Relaxed surfaces of IrIn31Sb32 (Cm)

Miller indices refer to the conventional cell with roughly a = 30.4 Å, b = 9.2 Å, c = 15.9 Å, beta = 100.1°. A slab's termination, or an adsorbate's site, needn't be the most stable one. Unless it was free, the lattice is the bulk crystal's, which may come from another functional.

A (010) slab (62 In, 2 Ir and 64 Sb atoms), relaxed in RPBE with the first 64 atoms held:
128
Lattice="16.3672 0 0 5.4718 31.09 0 0 0 21.6742" pbc="T T F"
In 8.178 0.01 9.771
In 16.349 0.084 9.771
Sb 8.192 2.915 9.771
Sb 16.335 2.969 9.771
In 2.723 3.834 9.771
In 10.973 3.885 9.771
Sb 2.715 6.764 9.771
Sb 10.916 6.794 9.771
In 5.438 7.741 9.771
In 13.657 7.734 9.771
Sb 5.475 10.654 9.771
Sb 13.65 10.666 9.771
In 16.39 11.609 9.771
In 8.198 11.658 9.771
Sb 16.38 14.536 9.771
Sb 8.184 14.566 9.771
In 10.916 15.547 9.771
Sb 19.097 15.773 9.771
Ir 19.093 18.332 9.771
Sb 10.92 18.451 9.771
In 5.149 19.404 9.771
In 13.661 19.413 9.771
Sb 5.45 22.323 9.771
Sb 13.667 22.329 9.771
In 8.186 23.289 9.771
In 16.401 23.323 9.771
Sb 8.192 26.221 9.771
Sb 16.379 26.231 9.771
In 10.922 27.207 9.771
In 19.102 27.22 9.771
Sb 10.896 30.122 9.771
Sb 19.114 30.125 9.771
In 17.918 19.395 11.903
In 12.288 0.047 12.131
In 6.795 3.881 12.149
Sb 6.824 6.79 12.136
Sb 15.015 6.776 12.149
In 1.365 7.759 12.142
In 9.559 7.763 12.148
Sb 9.555 10.679 12.14
Sb 17.729 10.665 12.15
In 4.089 11.611 12.123
In 12.288 11.661 12.134
Sb 4.09 14.541 12.145
Sb 12.294 14.572 12.131
In 6.822 15.59 12.122
In 15.023 15.592 12.144
Sb 6.763 18.483 12.081
Sb 15.102 18.485 12.11
In 9.531 19.426 12.127
Sb 9.56 22.335 12.139
Sb 17.751 22.321 12.126
In 4.101 23.304 12.133
In 12.295 23.308 12.127
Sb 12.291 26.224 12.135
Sb 20.465 26.21 12.125
In 15.024 27.206 12.141
Sb 6.825 30.086 12.13
Sb 15.03 30.117 12.144
In 4.086 0.045 12.153
Sb 4.027 2.938 12.194
Sb 12.366 2.94 12.165
In 6.825 27.156 12.152
In 15.182 3.85 12.372
Sb 3.864 3.102 7.175
Sb 12.007 3.061 7.158
Sb 6.586 6.984 7.176
Sb 14.745 6.973 7.158
Sb 17.476 10.825 7.162
Sb 9.328 10.882 7.178
Sb 12.117 14.779 7.205
Sb 6.468 18.65 7.205
Sb 9.303 22.495 7.183
Sb 17.549 22.579 7.176
Sb 12.03 26.385 7.181
Sb 20.241 26.459 7.174
Sb 6.585 30.323 7.193
Sb 14.754 30.282 7.173
Sb 3.798 14.69 7.264
Sb 15.13 18.726 7.349
In 3.644 0.344 7.944
In 14.516 4.213 7.933
In 11.818 0.292 7.951
In 6.394 4.22 7.951
In 9.114 8.112 7.956
In 17.282 8.06 7.953
In 3.628 11.898 7.984
In 11.863 12.005 7.957
In 6.347 15.911 8.012
In 14.632 15.993 7.961
In 9.024 19.748 8.016
In 11.836 23.619 7.97
In 20.049 23.718 7.987
In 14.556 27.52 7.959
In 6.391 27.567 7.976
In 17.694 19.955 8.313
In 7.733 0.321 13.946
In 10.466 4.186 13.918
In 13.19 8.093 13.942
In 7.697 11.94 13.945
In 10.457 15.871 13.938
In 13.263 19.762 13.924
In 15.974 23.689 13.935
In 10.479 27.533 13.945
In 18.74 27.636 13.936
In 2.082 4.042 14
In 4.954 7.989 13.971
In 15.91 11.981 13.955
In 18.62 15.902 13.95
In 5.024 19.761 13.963
In 7.745 23.631 13.958
Sb 0.106 0.273 14.454
Ir 16.224 2.787 14.527
Sb 18.813 18.682 14.624
Sb 19.126 30.435 14.64
Sb 7.935 3.083 14.728
Sb 2.395 6.872 14.742
Sb 10.671 6.95 14.731
Sb 5.173 10.781 14.726
Sb 13.385 10.855 14.732
Sb 7.916 14.723 14.702
Sb 16.115 14.739 14.737
Sb 10.704 18.636 14.699
Sb 5.214 22.524 14.741
Sb 13.442 22.534 14.714
Sb 7.96 26.391 14.742
Sb 16.202 26.47 14.725
Sb 10.683 30.291 14.735

A (010) slab (62 In, 2 Ir and 64 Sb atoms), relaxed in RPBE with the first 64 atoms held:
128
Lattice="16.3672 0 0 5.4718 31.09 0 0 0 21.6742" pbc="T T F"
Sb 7.935 3.083 5.696
Sb 2.395 6.872 5.682
Sb 10.671 6.95 5.694
Sb 5.173 10.781 5.698
Sb 13.385 10.855 5.692
Sb 7.916 14.723 5.722
Sb 16.115 14.739 5.687
Sb 10.704 18.636 5.725
Sb 5.214 22.524 5.683
Sb 13.442 22.534 5.711
Sb 7.96 26.391 5.682
Sb 16.202 26.47 5.699
Sb 10.683 30.291 5.69
Sb 18.813 18.682 5.801
Sb 19.126 30.435 5.784
Ir 16.224 2.787 5.897
Sb 0.106 0.273 5.971
In 2.082 4.042 6.424
In 7.733 0.321 6.478
In 10.466 4.186 6.506
In 4.954 7.989 6.453
In 13.19 8.093 6.483
In 7.697 11.94 6.479
In 15.91 11.981 6.469
In 10.457 15.871 6.486
In 18.62 15.902 6.474
In 5.024 19.761 6.461
In 13.263 19.762 6.501
In 7.745 23.631 6.466
In 15.974 23.689 6.489
In 10.479 27.533 6.479
In 18.74 27.636 6.488
In 15.182 3.85 8.052
Sb 4.027 2.938 8.231
In 4.086 0.045 8.272
In 12.288 0.047 8.293
Sb 12.366 2.94 8.259
In 6.795 3.881 8.276
Sb 6.824 6.79 8.289
Sb 15.015 6.776 8.275
In 1.365 7.759 8.282
In 9.559 7.763 8.277
Sb 9.555 10.679 8.285
Sb 17.729 10.665 8.274
In 4.089 11.611 8.301
In 12.288 11.661 8.291
Sb 4.09 14.541 8.279
Sb 12.294 14.572 8.293
In 6.822 15.59 8.302
In 15.023 15.592 8.28
Sb 6.763 18.483 8.343
Sb 15.102 18.485 8.314
In 9.531 19.426 8.298
Sb 9.56 22.335 8.285
Sb 17.751 22.321 8.298
In 4.101 23.304 8.292
In 12.295 23.308 8.297
Sb 12.291 26.224 8.289
Sb 20.465 26.21 8.299
In 6.825 27.156 8.272
In 15.024 27.206 8.283
Sb 6.825 30.086 8.294
Sb 15.03 30.117 8.281
In 17.918 19.395 8.521
Sb 8.22 2.888 10.62
Sb 16.389 2.917 10.559
Sb 2.761 6.76 10.635
Sb 10.925 6.778 10.65
Sb 5.519 10.637 10.641
Sb 13.684 10.643 10.638
Sb 16.448 14.505 10.638
Sb 5.438 22.244 10.636
Sb 8.212 26.203 10.642
Sb 10.953 30.099 10.619
In 0.037 0.01 10.737
In 2.788 3.825 10.738
In 10.997 3.843 10.717
Sb 8.219 14.567 10.658
Sb 2.798 15.676 10.678
Ir 18.945 18.257 10.667
Sb 10.923 18.476 10.682
In 5.035 19.259 10.681
In 13.716 19.406 10.748
Sb 13.69 22.34 10.659
In 8.195 23.253 10.732
In 16.458 23.337 10.749
Sb 16.405 26.252 10.652
In 10.978 27.163 10.75
Sb 19.13 30.112 10.65
In 13.719 31.046 10.748
In 5.522 7.71 10.758
In 13.694 7.697 10.752
In 16.463 11.55 10.757
In 8.274 11.638 10.755
In 10.987 15.555 10.753
In 19.178 27.188 10.764
In 17.678 19.991 12.104
In 14.602 4.136 12.44
In 6.393 15.876 12.44
In 9.004 19.731 12.437
In 20.111 23.672 12.45
In 3.724 0.3 12.477
In 11.869 0.266 12.507
In 6.465 4.176 12.488
In 17.337 7.997 12.494
In 9.174 8.083 12.511
In 3.686 11.83 12.467
In 11.938 11.973 12.491
In 14.73 15.958 12.472
In 11.863 23.582 12.489
In 6.454 27.528 12.482
In 14.601 27.486 12.511
Sb 15.176 18.689 13.146
Sb 3.846 14.63 13.191
Sb 6.447 18.618 13.235
Sb 12.085 3.034 13.3
Sb 3.938 3.053 13.301
Sb 6.659 6.932 13.328
Sb 14.817 6.88 13.314
Sb 9.409 10.849 13.323
Sb 17.548 10.751 13.342
Sb 12.219 14.743 13.273
Sb 9.325 22.471 13.304
Sb 17.602 22.575 13.321
Sb 12.08 26.344 13.322
Sb 20.319 26.402 13.329
Sb 14.814 30.246 13.332
Sb 6.669 30.284 13.289

A (010) slab with C added as an adsorbate (1 C, 62 In, 2 Ir and 64 Sb atoms), relaxed in RPBE with the first 64 atoms held:
129
Lattice="16.3672 0 0 5.4718 31.09 0 0 0 21.6742" pbc="T T F"
Sb 3.864 3.102 5.925
Sb 12.007 3.061 5.908
Sb 6.586 6.984 5.926
Sb 14.745 6.973 5.908
Sb 17.476 10.825 5.912
Sb 9.328 10.882 5.928
Sb 9.303 22.495 5.933
Sb 17.549 22.579 5.926
Sb 12.03 26.385 5.931
Sb 20.241 26.459 5.924
Sb 6.585 30.323 5.943
Sb 14.754 30.282 5.923
Sb 3.798 14.69 6.014
Sb 12.117 14.779 5.955
Sb 6.468 18.65 5.955
Sb 15.13 18.726 6.099
In 3.644 0.344 6.694
In 11.818 0.292 6.701
In 6.394 4.22 6.701
In 14.516 4.213 6.683
In 9.114 8.112 6.706
In 17.282 8.06 6.703
In 3.628 11.898 6.734
In 11.863 12.005 6.707
In 14.632 15.993 6.711
In 11.836 23.619 6.72
In 20.049 23.718 6.737
In 14.556 27.52 6.709
In 6.391 27.567 6.726
In 6.347 15.911 6.762
In 9.024 19.748 6.766
In 17.694 19.955 7.063
In 8.178 0.01 8.521
In 16.349 0.084 8.521
Sb 8.192 2.915 8.521
Sb 16.335 2.969 8.521
In 2.723 3.834 8.521
In 10.973 3.885 8.521
Sb 2.715 6.764 8.521
Sb 10.916 6.794 8.521
In 5.438 7.741 8.521
In 13.657 7.734 8.521
Sb 5.475 10.654 8.521
Sb 13.65 10.666 8.521
In 16.39 11.609 8.521
In 8.198 11.658 8.521
Sb 16.38 14.536 8.521
Sb 8.184 14.566 8.521
In 10.916 15.547 8.521
Sb 19.097 15.773 8.521
Ir 19.093 18.332 8.521
Sb 10.92 18.451 8.521
In 5.149 19.404 8.521
In 13.661 19.413 8.521
Sb 5.45 22.323 8.521
Sb 13.667 22.329 8.521
In 8.186 23.289 8.521
In 16.401 23.323 8.521
Sb 8.192 26.221 8.521
Sb 16.379 26.231 8.521
In 10.922 27.207 8.521
In 19.102 27.22 8.521
Sb 10.896 30.122 8.521
Sb 19.114 30.125 8.521
In 17.983 19.357 10.703
Sb 4.11 14.481 10.822
Sb 6.821 18.472 10.789
Sb 4.037 2.895 10.931
Sb 12.357 2.908 10.924
Sb 6.822 6.756 10.884
Sb 15.02 6.796 10.91
Sb 9.57 10.659 10.886
Sb 17.761 10.657 10.894
Sb 12.322 14.549 10.873
Sb 15.126 18.471 10.857
Sb 9.583 22.335 10.889
Sb 17.773 22.309 10.877
Sb 12.314 26.222 10.884
Sb 20.491 26.211 10.879
Sb 6.779 30.107 10.873
Sb 15.068 30.125 10.887
In 6.831 3.822 10.985
In 15.134 3.884 11.025
In 1.413 7.743 10.984
In 9.589 7.722 10.987
In 4.171 11.547 11.003
In 12.34 11.617 10.985
In 6.853 15.558 10.961
In 15.08 15.558 11.006
In 9.602 19.404 10.974
In 4.153 23.286 10.974
In 12.355 23.285 10.976
In 6.888 27.161 10.982
In 15.079 27.19 10.981
In 9.565 31.048 10.995
In 17.861 31.065 10.999
In 2.065 4.24 12.634
In 7.772 0.278 12.718
In 10.509 4.162 12.729
In 7.773 11.928 12.734
In 15.973 11.945 12.74
In 10.514 15.832 12.708
In 18.705 15.843 12.683
In 5.099 19.716 12.704
In 13.31 19.708 12.706
In 7.785 23.609 12.734
In 15.988 23.601 12.717
In 10.522 27.493 12.731
In 5.04 7.994 12.763
In 13.221 8.067 12.753
In 18.733 27.481 12.755
Ir 16.439 2.426 12.937
Sb 18.893 18.621 13.395
Sb 5.555 30.872 13.377
Sb 7.984 3.034 13.546
Sb 7.976 14.701 13.517
Sb 10.764 18.584 13.522
Sb 13.472 22.465 13.544
Sb 16.198 26.363 13.549
Sb 19.067 30.252 13.519
Sb 2.479 6.933 13.574
Sb 10.704 6.922 13.559
Sb 5.274 10.759 13.584
Sb 13.45 10.824 13.564
Sb 16.208 14.696 13.558
Sb 5.274 22.468 13.55
Sb 8.003 26.367 13.557
Sb 10.724 30.249 13.552
C 15.602 3.161 14.215

A (010) slab (62 In, 2 Ir and 64 Sb atoms), relaxed in RPBE with the first 64 atoms held:
128
Lattice="16.3672 0 0 5.4718 31.09 0 0 0 21.6742" pbc="T T F"
Sb 3.864 3.102 5.925
Sb 12.007 3.061 5.908
Sb 6.586 6.984 5.926
Sb 14.745 6.973 5.908
Sb 17.476 10.825 5.912
Sb 9.328 10.882 5.928
Sb 9.303 22.495 5.933
Sb 17.549 22.579 5.926
Sb 12.03 26.385 5.931
Sb 20.241 26.459 5.924
Sb 6.585 30.323 5.943
Sb 14.754 30.282 5.923
Sb 3.798 14.69 6.014
Sb 12.117 14.779 5.955
Sb 6.468 18.65 5.955
Sb 15.13 18.726 6.099
In 3.644 0.344 6.694
In 11.818 0.292 6.701
In 6.394 4.22 6.701
In 14.516 4.213 6.683
In 9.114 8.112 6.706
In 17.282 8.06 6.703
In 3.628 11.898 6.734
In 11.863 12.005 6.707
In 14.632 15.993 6.711
In 11.836 23.619 6.72
In 20.049 23.718 6.737
In 14.556 27.52 6.709
In 6.391 27.567 6.726
In 6.347 15.911 6.762
In 9.024 19.748 6.766
In 17.694 19.955 7.063
In 8.178 0.01 8.521
In 16.349 0.084 8.521
Sb 8.192 2.915 8.521
Sb 16.335 2.969 8.521
In 2.723 3.834 8.521
In 10.973 3.885 8.521
Sb 2.715 6.764 8.521
Sb 10.916 6.794 8.521
In 5.438 7.741 8.521
In 13.657 7.734 8.521
Sb 5.475 10.654 8.521
Sb 13.65 10.666 8.521
In 16.39 11.609 8.521
In 8.198 11.658 8.521
Sb 16.38 14.536 8.521
Sb 8.184 14.566 8.521
In 10.916 15.547 8.521
Sb 19.097 15.773 8.521
Ir 19.093 18.332 8.521
Sb 10.92 18.451 8.521
In 5.149 19.404 8.521
In 13.661 19.413 8.521
Sb 5.45 22.323 8.521
Sb 13.667 22.329 8.521
In 8.186 23.289 8.521
In 16.401 23.323 8.521
Sb 8.192 26.221 8.521
Sb 16.379 26.231 8.521
In 10.922 27.207 8.521
In 19.102 27.22 8.521
Sb 10.896 30.122 8.521
Sb 19.114 30.125 8.521
In 17.985 19.365 10.7
Sb 4.103 14.463 10.82
Sb 6.819 18.465 10.79
Sb 4.094 2.862 10.884
Sb 12.308 2.899 10.911
Sb 15.01 6.707 10.901
Sb 6.819 6.763 10.889
Sb 17.747 10.609 10.893
Sb 9.564 10.659 10.89
Sb 12.321 14.549 10.875
Sb 15.128 18.478 10.859
Sb 9.588 22.335 10.89
Sb 17.777 22.325 10.884
Sb 12.324 26.223 10.883
Sb 20.501 26.238 10.88
Sb 15.057 30.122 10.89
Sb 6.804 30.169 10.883
In 6.864 3.839 10.988
In 1.389 7.68 10.992
In 9.591 7.724 10.988
In 4.15 11.523 11.001
In 12.337 11.615 10.986
In 6.844 15.546 10.961
In 15.079 15.561 11.007
In 9.6 19.404 10.974
In 4.156 23.298 10.977
In 12.361 23.289 10.977
In 6.888 27.193 10.991
In 15.088 27.195 10.983
In 9.595 31.037 10.987
In 17.833 31.073 10.984
In 15.118 3.732 11.06
In 7.776 0.283 12.732
In 2.143 3.964 12.685
In 10.492 4.169 12.734
In 13.242 8.044 12.72
In 7.744 11.899 12.739
In 15.975 11.932 12.729
In 10.508 15.829 12.712
In 18.703 15.838 12.678
In 5.098 19.716 12.701
In 13.323 19.731 12.713
In 7.786 23.61 12.731
In 16.023 23.66 12.729
In 10.534 27.49 12.732
In 18.791 27.608 12.736
In 4.983 7.927 12.771
Sb 0.139 0.305 13.25
Ir 16.234 2.812 13.252
Sb 18.892 18.618 13.391
Sb 7.965 14.683 13.515
Sb 10.772 18.589 13.521
Sb 5.276 22.47 13.549
Sb 13.499 22.499 13.545
Sb 16.257 26.44 13.55
Sb 19.174 30.406 13.484
Sb 7.974 3.039 13.562
Sb 2.44 6.772 13.552
Sb 10.717 6.927 13.556
Sb 5.238 10.712 13.579
Sb 13.456 10.8 13.552
Sb 16.21 14.684 13.553
Sb 8.011 26.37 13.553
Sb 10.731 30.243 13.556

A (511) slab (62 In, 2 Ir and 64 Sb atoms), relaxed in RPBE with the first 64 atoms held:
128
Lattice="18.9077 0 0 9.4267 26.8207 0 0 0 21.7531" pbc="T T F"
Sb 4.716 1.655 9.737
Sb 9.456 1.671 9.74
Sb 14.179 1.668 9.728
In 7.081 3.339 9.73
In 2.36 3.352 9.687
In 11.825 3.366 9.695
In 16.522 3.38 9.659
Sb 4.722 8.371 9.734
Sb 9.533 8.4 9.724
Sb 18.811 8.394 9.723
In 12.075 9.93 9.696
In 16.257 9.899 9.663
In 21.23 10.038 9.735
Sb 18.889 15.068 9.743
In 11.792 16.744 9.745
In 21.262 16.74 9.737
In 7.089 16.761 9.734
Sb 9.428 21.754 9.742
Sb 14.151 21.769 9.741
Sb 18.884 21.776 9.741
In 16.514 23.455 9.729
In 21.252 23.456 9.73
Sb 18.891 1.645 9.76
Ir 14.159 8.289 9.834
In 7.128 10.067 9.751
Sb 14.149 15.045 9.758
Sb 9.437 15.07 9.761
Sb 23.63 15.07 9.751
In 16.506 16.722 9.752
Sb 23.614 21.768 9.752
In 11.776 23.434 9.776
In 25.986 23.433 9.778
Sb 14.163 6.808 11.92
Sb 16.497 11.653 12.041
Sb 2.326 4.991 12.095
Sb 7.092 5.001 12.108
Sb 11.811 4.982 12.139
Sb 16.528 4.974 12.127
In 4.71 6.681 12.098
In 9.448 6.715 12.076
In 18.882 6.712 12.077
Sb 11.77 11.725 12.053
Sb 21.253 11.702 12.114
Sb 7.136 11.777 12.126
In 14.155 13.35 12.148
In 4.717 13.377 12.126
In 18.871 13.361 12.099
Sb 7.079 18.393 12.124
Sb 11.778 18.392 12.121
Sb 16.521 18.404 12.116
Sb 21.247 18.408 12.113
In 9.427 20.076 12.115
In 14.146 20.068 12.128
In 18.882 20.093 12.122
In 23.62 20.072 12.143
Sb 11.798 25.104 12.139
Sb 16.516 25.112 12.114
Sb 21.238 25.115 12.108
Sb 25.954 25.11 12.129
In 9.421 26.752 12.136
In 14.155 26.796 12.111
In 18.878 26.8 12.109
In 23.595 26.8 12.092
In 9.47 13.599 12.306
Sb 2.365 4.732 7.106
Sb 7.091 4.707 7.135
Sb 11.81 11.398 7.13
Sb 16.515 11.395 7.121
Sb 7.064 18.118 7.136
Sb 11.802 18.106 7.145
Sb 21.249 18.118 7.146
Sb 16.49 24.837 7.145
Sb 21.276 24.828 7.14
Sb 11.868 4.862 7.189
Sb 16.486 4.875 7.155
Sb 7.08 11.42 7.158
Sb 21.252 11.415 7.153
Sb 16.522 18.104 7.159
Sb 26.149 24.931 7.25
Sb 18.896 0.072 7.305
Sb 11.6 24.939 7.253
In 4.733 6.147 7.92
In 18.928 6.159 7.939
In 4.709 12.835 7.949
In 14.164 12.829 7.918
In 18.866 12.818 7.946
In 9.436 19.529 7.92
In 14.16 19.536 7.931
In 18.882 19.536 7.937
In 23.612 19.544 7.93
In 14.092 26.252 7.909
In 18.887 26.255 7.918
In 23.664 26.253 7.91
In 9.426 6.154 7.956
In 9.466 12.809 7.968
In 14.179 6.364 8.085
In 11.826 2.738 13.949
In 16.527 2.73 13.938
In 2.357 2.767 13.914
In 7.084 2.776 13.923
In 7.071 9.515 13.89
In 11.749 9.508 13.851
In 16.577 9.468 13.879
In 21.267 9.473 13.923
In 7.257 16.128 13.91
In 11.626 16.136 13.913
In 16.472 16.169 13.936
In 21.29 16.166 13.929
In 16.513 22.883 13.932
In 21.249 22.888 13.93
In 11.788 22.882 13.956
In 25.97 22.891 13.951
Sb 14.151 7.991 14.585
Ir 9.445 14.873 14.582
Sb 9.437 1.337 14.709
Sb 14.175 1.29 14.726
Sb 18.913 1.334 14.708
Sb 4.722 1.35 14.707
Sb 18.905 8.029 14.71
Sb 4.729 8.051 14.694
Sb 9.427 8.058 14.693
Sb 14.079 14.745 14.722
Sb 18.877 14.738 14.692
Sb 23.695 14.752 14.712
Sb 9.423 21.453 14.715
Sb 14.155 21.452 14.72
Sb 18.883 21.467 14.716
Sb 23.607 21.462 14.729

A (511) slab with C added as an adsorbate (1 C, 62 In, 2 Ir and 64 Sb atoms), relaxed in RPBE with the first 64 atoms held:
129
Lattice="18.9077 0 0 9.4267 26.8207 0 0 0 21.7531" pbc="T T F"
Sb 2.365 4.732 5.856
Sb 7.091 4.707 5.885
Sb 11.868 4.862 5.939
Sb 16.486 4.875 5.905
Sb 7.08 11.42 5.908
Sb 11.81 11.398 5.88
Sb 16.515 11.395 5.871
Sb 21.252 11.415 5.903
Sb 7.064 18.118 5.886
Sb 11.802 18.106 5.895
Sb 16.522 18.104 5.909
Sb 21.249 18.118 5.896
Sb 16.49 24.837 5.895
Sb 21.276 24.828 5.89
Sb 11.6 24.939 6.003
Sb 26.149 24.931 6
Sb 18.896 0.072 6.055
In 4.733 6.147 6.67
In 9.426 6.154 6.706
In 18.928 6.159 6.689
In 4.709 12.835 6.699
In 9.466 12.809 6.718
In 14.164 12.829 6.668
In 18.866 12.818 6.696
In 9.436 19.529 6.67
In 14.16 19.536 6.681
In 18.882 19.536 6.687
In 23.612 19.544 6.68
In 14.092 26.252 6.659
In 18.887 26.255 6.668
In 23.664 26.253 6.66
In 14.179 6.364 6.835
In 2.36 3.352 8.437
In 11.825 3.366 8.445
In 16.522 3.38 8.409
In 12.075 9.93 8.446
In 16.257 9.899 8.413
Sb 18.891 1.645 8.51
Sb 4.716 1.655 8.487
Sb 9.456 1.671 8.49
Sb 14.179 1.668 8.478
In 7.081 3.339 8.48
Sb 4.722 8.371 8.484
Sb 9.533 8.4 8.474
Sb 18.811 8.394 8.473
In 21.23 10.038 8.485
In 7.128 10.067 8.501
Sb 14.149 15.045 8.508
Sb 9.437 15.07 8.511
Sb 18.889 15.068 8.493
Sb 23.63 15.07 8.501
In 11.792 16.744 8.495
In 16.506 16.722 8.502
In 21.262 16.74 8.487
In 7.089 16.761 8.484
Sb 9.428 21.754 8.492
Sb 14.151 21.769 8.491
Sb 18.884 21.776 8.491
Sb 23.614 21.768 8.502
In 11.776 23.434 8.526
In 25.986 23.433 8.528
In 16.514 23.455 8.479
In 21.252 23.456 8.48
Ir 14.159 8.289 8.584
Sb 14.193 6.655 10.55
Sb 16.556 11.684 10.732
Sb 2.352 5.03 10.821
Sb 7.091 5.041 10.841
Sb 11.847 11.71 10.789
Sb 21.259 11.72 10.847
Sb 16.508 18.454 10.844
Sb 21.245 18.454 10.842
Sb 16.511 25.153 10.845
Sb 21.242 25.151 10.846
In 9.45 0.045 10.95
In 14.182 0.04 10.944
Sb 16.607 4.941 10.882
Sb 11.765 4.96 10.895
In 4.716 6.765 10.943
In 9.44 6.797 10.924
In 18.917 6.791 10.922
Sb 7.097 11.762 10.886
In 18.899 13.445 10.942
Sb 7.028 18.383 10.899
Sb 11.81 18.357 10.917
In 9.422 20.08 10.947
Sb 11.801 25.132 10.888
Sb 25.963 25.13 10.888
In 4.722 0.051 10.961
In 9.501 13.45 10.959
In 14.229 13.409 10.978
In 23.601 13.461 10.974
In 14.112 20.148 10.96
In 18.877 20.162 10.957
In 23.632 20.155 10.963
In 9.428 26.818 10.96
In 11.786 9.487 12.575
In 16.583 9.495 12.563
In 2.367 2.851 12.687
In 7.084 2.858 12.7
In 21.271 9.545 12.712
In 7.083 9.556 12.713
In 12.005 15.983 12.655
In 6.893 16.088 12.726
In 16.582 16.266 12.676
In 21.192 16.263 12.676
In 11.782 22.936 12.735
In 25.974 22.933 12.735
In 16.51 22.96 12.7
In 21.246 22.959 12.704
In 11.828 2.77 12.762
In 16.534 2.755 12.755
Ir 9.439 15.291 12.951
Sb 14.191 7.912 13.177
Sb 4.726 1.44 13.531
Sb 9.421 1.406 13.535
Sb 18.941 1.397 13.524
Sb 4.725 8.116 13.532
Sb 9.451 8.114 13.527
Sb 18.904 8.107 13.527
Sb 18.883 14.807 13.521
Sb 9.426 21.495 13.517
Sb 14.16 21.532 13.534
Sb 18.877 21.549 13.525
Sb 23.595 21.533 13.54
Sb 14.178 1.341 13.57
Sb 14.36 14.723 13.574
Sb 23.446 14.768 13.574
C 9.443 14.188 14.239

A (511) slab (62 In, 2 Ir and 64 Sb atoms), relaxed in RPBE with the first 64 atoms held:
128
Lattice="18.9077 0 0 9.4267 26.8207 0 0 0 21.7531" pbc="T T F"
Sb 2.365 4.732 5.856
Sb 7.091 4.707 5.885
Sb 11.868 4.862 5.939
Sb 16.486 4.875 5.905
Sb 7.08 11.42 5.908
Sb 11.81 11.398 5.88
Sb 16.515 11.395 5.871
Sb 21.252 11.415 5.903
Sb 7.064 18.118 5.886
Sb 11.802 18.106 5.895
Sb 16.522 18.104 5.909
Sb 21.249 18.118 5.896
Sb 16.49 24.837 5.895
Sb 21.276 24.828 5.89
Sb 11.6 24.939 6.003
Sb 26.149 24.931 6
Sb 18.896 0.072 6.055
In 4.733 6.147 6.67
In 9.426 6.154 6.706
In 18.928 6.159 6.689
In 4.709 12.835 6.699
In 9.466 12.809 6.718
In 14.164 12.829 6.668
In 18.866 12.818 6.696
In 9.436 19.529 6.67
In 14.16 19.536 6.681
In 18.882 19.536 6.687
In 23.612 19.544 6.68
In 14.092 26.252 6.659
In 18.887 26.255 6.668
In 23.664 26.253 6.66
In 14.179 6.364 6.835
In 2.36 3.352 8.437
In 11.825 3.366 8.445
In 16.522 3.38 8.409
In 12.075 9.93 8.446
In 16.257 9.899 8.413
Sb 18.891 1.645 8.51
Sb 4.716 1.655 8.487
Sb 9.456 1.671 8.49
Sb 14.179 1.668 8.478
In 7.081 3.339 8.48
Sb 4.722 8.371 8.484
Sb 9.533 8.4 8.474
Sb 18.811 8.394 8.473
In 21.23 10.038 8.485
In 7.128 10.067 8.501
Sb 14.149 15.045 8.508
Sb 9.437 15.07 8.511
Sb 18.889 15.068 8.493
Sb 23.63 15.07 8.501
In 11.792 16.744 8.495
In 16.506 16.722 8.502
In 21.262 16.74 8.487
In 7.089 16.761 8.484
Sb 9.428 21.754 8.492
Sb 14.151 21.769 8.491
Sb 18.884 21.776 8.491
Sb 23.614 21.768 8.502
In 11.776 23.434 8.526
In 25.986 23.433 8.528
In 16.514 23.455 8.479
In 21.252 23.456 8.48
Ir 14.159 8.289 8.584
Sb 14.191 6.633 10.527
Sb 16.519 11.713 10.74
Sb 2.35 5.028 10.821
Sb 7.088 5.038 10.842
Sb 11.79 11.734 10.778
Sb 21.244 25.15 10.846
Sb 16.512 25.151 10.846
In 9.45 0.044 10.949
In 14.181 0.043 10.944
Sb 11.759 4.948 10.9
Sb 16.611 4.927 10.888
In 4.714 6.759 10.943
In 9.441 6.788 10.92
In 18.911 6.784 10.921
Sb 21.254 11.737 10.852
Sb 7.094 11.754 10.885
In 18.879 13.443 10.943
Sb 7.091 18.418 10.867
Sb 11.776 18.415 10.869
Sb 16.515 18.423 10.869
Sb 21.249 18.421 10.867
In 9.435 20.147 10.945
Sb 11.804 25.136 10.884
Sb 25.964 25.134 10.884
In 0.004 0.001 10.962
In 4.726 0.054 10.961
In 14.161 13.418 10.981
In 9.45 13.531 10.998
In 23.622 13.45 10.964
In 14.151 20.142 10.97
In 18.882 20.149 10.963
In 23.615 20.135 10.976
In 11.781 9.494 12.543
In 16.568 9.502 12.543
In 11.597 16.15 12.645
In 7.281 16.152 12.641
In 2.366 2.849 12.688
In 7.086 2.855 12.701
In 7.079 9.543 12.706
In 21.266 9.551 12.706
In 16.464 16.224 12.727
In 21.298 16.223 12.727
In 25.974 22.946 12.736
In 11.792 22.95 12.737
In 16.516 22.96 12.703
In 21.249 22.957 12.702
In 16.543 2.742 12.758
In 11.824 2.758 12.763
Sb 14.178 7.91 13.146
Ir 9.438 14.832 13.276
Sb 4.726 1.439 13.532
Sb 9.418 1.394 13.54
Sb 18.949 1.384 13.533
Sb 4.715 8.115 13.529
Sb 9.455 8.114 13.517
Sb 18.892 8.121 13.515
Sb 14.065 14.807 13.533
Sb 18.878 14.81 13.521
Sb 23.713 14.819 13.527
Sb 9.43 21.519 13.53
Sb 14.162 21.534 13.538
Sb 18.882 21.548 13.528
Sb 23.604 21.532 13.542
Sb 14.18 1.333 13.571
